Relaxed structures from a DFT study of atomic H adsorbed on a free monolayer of WSe2

They can include metastable forms and reference structures, such as a clean host or a free molecule. Learned potentials proposed many of the starting structures, and made any amorphous part.

A slab (HSe32W16, net moment 1 μB), relaxed in r2SCAN+rVV10 with the first atom held:
49
Lattice="13.1999 0 0 -6.5999 11.4314 0 0 0 20" pbc="T T F"
Se 1.65 0.953 5
Se -1.647 6.747 4.94
Se 8.258 0.947 5.001
Se 11.553 0.855 4.978
Se 4.953 0.961 5.02
Se -0.022 3.81 5.032
Se 3.292 3.807 5.015
Se 6.615 3.805 5.015
Se 9.928 3.808 5.032
Se 4.953 6.648 5.019
Se 1.64 6.661 5.015
Se 8.266 6.66 5.015
Se -3.302 9.538 5.019
Se 0.007 9.537 5.019
Se 3.293 9.493 5.012
Se 6.613 9.495 5.012
W -0.017 1.829 6.679
W 9.924 1.827 6.68
W 3.287 1.905 6.681
W 6.62 1.903 6.68
H 11.553 2.715 6.68
W 4.953 4.744 6.681
W 1.649 4.764 6.68
W 8.258 4.764 6.68
W -1.647 4.966 6.68
W -3.274 7.626 6.679
W -0.021 7.626 6.68
W 3.294 7.6 6.68
W 6.613 7.601 6.679
W 4.953 10.422 6.679
W -4.956 10.485 6.678
W -1.647 10.488 6.68
W 1.662 10.482 6.68
Se 4.953 0.96 8.34
Se -0.023 3.809 8.328
Se 3.291 3.806 8.346
Se 6.615 3.805 8.346
Se 9.928 3.808 8.328
Se 4.954 6.649 8.341
Se 1.64 6.661 8.345
Se 8.266 6.661 8.344
Se -3.303 9.539 8.339
Se 0.007 9.537 8.341
Se 3.293 9.494 8.347
Se 6.614 9.495 8.346
Se 1.648 0.948 8.358
Se 8.258 0.947 8.359
Se 11.553 0.855 8.381
Se -1.648 6.748 8.42

A slab (HSe32W16, net moment 1 μB), relaxed in r2SCAN+rVV10 with the first atom held:
49
Lattice="13.1999 0 0 -6.5999 11.4314 0 0 0 20" pbc="T T F"
Se 1.65 0.953 5
Se 4.941 0.936 5.021
Se 8.245 0.973 4.967
Se 11.55 0.955 4.988
Se -0.002 3.814 5.001
Se 3.292 3.808 5.012
Se 6.589 3.806 5.006
Se 9.896 3.819 4.991
Se -1.648 6.677 5.02
Se 1.629 6.673 5.022
Se 4.938 6.664 5.006
Se 8.247 6.668 5.002
Se -3.293 9.527 5.019
Se -0.012 9.521 5.035
Se 3.313 9.515 4.966
Se 6.603 9.521 4.991
W 9.893 1.909 6.648
W 1.683 10.498 6.602
W 4.947 10.474 6.647
W -0.004 1.905 6.66
W 3.293 1.901 6.676
W 6.596 1.894 6.668
W -1.658 4.755 6.665
W 1.641 4.762 6.676
W 4.943 4.761 6.672
W 8.245 4.761 6.664
W -3.311 7.617 6.678
W -0.013 7.623 6.71
W 3.287 7.626 6.668
W 6.594 7.621 6.663
W -4.963 10.48 6.663
W -1.657 10.469 6.708
Se 8.253 0.936 8.311
Se 11.54 0.949 8.312
Se 1.636 0.95 8.333
Se 4.945 0.962 8.348
Se -0.01 3.802 8.334
Se 3.295 3.809 8.338
Se 6.598 3.804 8.33
Se 9.89 3.799 8.325
Se -1.672 6.644 8.342
Se 1.656 6.662 8.348
Se 4.942 6.672 8.329
Se 8.235 6.662 8.334
Se -3.334 9.523 8.341
Se 3.286 9.539 8.311
Se 6.584 9.527 8.325
Se -0.079 9.485 8.467
H -1.122 8.9 9.508
